Relaxed structures: Ia-3 Y2O3(110) on Fm-3m SrS(100)

2 cells of Y2O3(110) on 9 of SrS(100), with [1-1-1] along [01-3]; the film is strained by +4.6% and −1.4% in the plane and −1.1% along its normal. The learned potential PET-MAD placed the film on the substrate, for up to three pairs of terminations. DFT then relaxed up to 6 Å on each side of the interface, with the rest of the substrate held and the rest of the film rigid, and the same atoms of each slab alone.

The strained slab of Ia-3 Y2O3(110) alone (120 O and 80 Y atoms), relaxed in r2SCAN+rVV10:
200
Lattice="4.2603 8.5205 0 -17.041 4.2603 0 0 0 30.24" pbc="T T F"
O -15.191 6.885 6.622
O -4.54 9.014 6.622
O -3.925 5.525 6.693
O -10.315 11.915 6.693
Y -5.108 3.674 6.841
O -9.927 4.103 6.842
O 0.724 6.233 6.842
Y -11.499 10.065 6.841
O -5.705 1.499 6.956
Y -16.189 4.972 7
Y -10.916 5.994 7.018
Y -5.538 7.102 7
O -12.095 7.889 6.956
Y -0.265 8.124 7.018
O -0.862 2.087 7.172
Y 0.322 4.081 7.164
O -7.252 8.478 7.172
Y -6.068 10.471 7.164
O -6.671 5.001 7.25
O -13.061 11.391 7.25
Y -13.79 7.108 8.318
Y -3.139 9.239 8.318
O -9.482 6.521 8.494
O 1.169 8.652 8.494
O -3.97 3.485 8.619
Y -8.368 4.529 8.598
O -12.246 5.404 8.588
Y 2.283 6.659 8.598
O -1.595 7.534 8.588
O -10.36 9.875 8.619
Y -13.647 3.506 8.71
Y -2.996 5.637 8.71
O -8.892 2.297 8.831
O -1.182 4.383 8.836
O 1.758 4.428 8.831
O -7.572 10.774 8.836
Y -2.115 2.223 8.932
O -15.164 5.227 8.913
O -4.513 7.357 8.912
Y -8.505 8.613 8.932
O -6.75 4.839 10.229
O -13.14 11.229 10.229
Y -10.949 6.27 10.346
O -12.696 7.764 10.291
Y -0.298 8.4 10.346
O -2.045 9.894 10.291
O -0.508 2.171 10.511
O -6.898 8.561 10.511
Y -5.087 3.322 10.59
Y 0.257 4.387 10.57
O -9.638 4.467 10.593
O 1.012 6.597 10.593
Y -11.477 9.713 10.59
Y -6.133 10.777 10.57
Y -16.246 4.642 10.813
O -3.851 5.273 10.827
Y -5.595 6.772 10.813
O -10.241 11.663 10.827
O -3.425 1.768 10.886
O -9.815 8.159 10.886
O -1.266 4.333 12.246
Y -7.995 4.437 12.167
O -11.984 5.677 12.229
Y 2.655 6.567 12.167
O -1.334 7.807 12.229
O -7.656 10.724 12.246
O -8.975 2.25 12.323
O 1.676 4.38 12.323
Y -1.815 2.104 12.418
Y -13.532 7.395 12.392
Y -8.205 8.494 12.418
Y -2.882 9.525 12.392
O -14.941 5.547 12.477
O -4.291 7.677 12.477
O -6.181 3.179 12.557
Y -13.358 3.86 12.64
Y -2.708 5.99 12.64
O -7.088 6.514 12.589
O 3.562 8.644 12.589
O -12.572 9.569 12.557
O -3.428 1.616 13.94
O -9.818 8.007 13.94
O -9.215 4.558 14.032
Y 0.219 4.617 14.025
O 1.436 6.688 14.032
Y -6.171 11.007 14.025
O -4.252 5.21 14.144
O -10.643 11.6 14.144
Y -16.268 4.917 14.255
Y -10.941 5.981 14.255
Y -5.617 7.047 14.255
Y -0.29 8.111 14.255
O -0.592 2.492 14.369
O -6.982 8.882 14.369
Y -5.059 3.086 14.485
O -12.668 7.404 14.477
Y -11.449 9.476 14.485
O -2.018 9.534 14.477
O -12.065 3.954 14.57
O -1.414 6.084 14.57
Y -2.136 1.712 15.871
O -14.794 5.448 15.921
O -4.144 7.578 15.921
Y -8.526 8.103 15.871
O -9.311 2.394 15.953
O 1.34 4.524 15.953
O -6.942 6.413 16.036
O 3.709 8.543 16.036
Y -13.677 3.47 16.093
Y -8.35 4.57 16.118
Y -3.026 5.601 16.093
Y 2.301 6.7 16.118
O -6.517 3.321 16.186
O -12.907 9.711 16.186
O -3.576 3.369 16.264
O -9.9 6.283 16.282
Y -13.885 7.529 16.343
O 0.751 8.413 16.282
Y -3.234 9.659 16.343
O -9.967 9.759 16.264
O -12.064 3.784 17.633
O -1.413 5.914 17.633
O -0.988 2.432 17.696
Y -16.279 5.179 17.706
Y -5.629 7.309 17.706
O -7.378 8.822 17.696
O -12.243 7.503 17.895
O -1.593 9.633 17.895
Y -5.083 3.321 17.955
Y 0.243 4.384 17.954
O -4.315 5.527 18.016
Y -11.474 9.711 17.955
Y -6.148 10.774 17.954
O -10.706 11.917 18.016
O -9.179 4.206 18.212
Y -10.928 5.719 18.204
O 1.471 6.336 18.212
Y -0.278 7.849 18.204
O -15.145 7.116 18.277
O -4.494 9.246 18.277
O -0.295 0.323 19.611
O -6.613 3.273 19.631
Y -13.299 3.379 19.562
Y -2.648 5.51 19.562
O -6.686 6.713 19.611
O -13.004 9.663 19.631
O -3.657 3.294 19.715
O -10.047 9.684 19.715
Y -1.824 2.068 19.759
Y -13.531 7.414 19.811
Y -8.215 8.458 19.759
Y -2.88 9.544 19.811
O -9.619 6.617 19.86
O 1.032 8.747 19.86
O -0.832 4.249 19.988
Y -8.052 4.943 19.992
O -12.406 5.461 19.968
Y 2.598 7.073 19.992
O -1.755 7.591 19.968
O -7.222 10.639 19.988
O -15.179 6.897 21.349
O -4.528 9.027 21.349
Y -5.135 3.51 21.422
O -3.94 5.598 21.357
Y -11.526 9.9 21.422
O -10.331 11.988 21.357
O -9.588 4.171 21.559
O 1.062 6.301 21.559
Y -16.297 4.889 21.689
Y -5.647 7.019 21.689
O -0.998 2.057 21.845
Y -10.975 6.03 21.757
O -12.352 7.812 21.767
Y -0.325 8.161 21.757
O -7.388 8.447 21.845
O -1.702 9.942 21.767
Y 0.243 4.167 22.012
O -6.765 4.982 22.017
Y -6.147 10.557 22.012
O -13.155 11.373 22.017
O -12.438 5.254 23.144
O -1.787 7.384 23.144
Y -13.976 6.901 23.186
Y -3.325 9.031 23.186
O -3.966 3.445 23.275
Y -8.395 4.511 23.318
Y 2.256 6.641 23.318
O -10.356 9.835 23.275
Y -13.697 3.497 23.352
Y -3.046 5.627 23.352
O -9.342 6.499 23.369
O 1.309 8.629 23.369
Y -2.275 2.254 23.548
Y -8.665 8.645 23.548
O -8.669 2.389 23.589
O -1.292 4.235 23.552
O 1.982 4.519 23.589
O -15.241 5.109 23.617
O -4.591 7.239 23.617
O -7.682 10.625 23.552
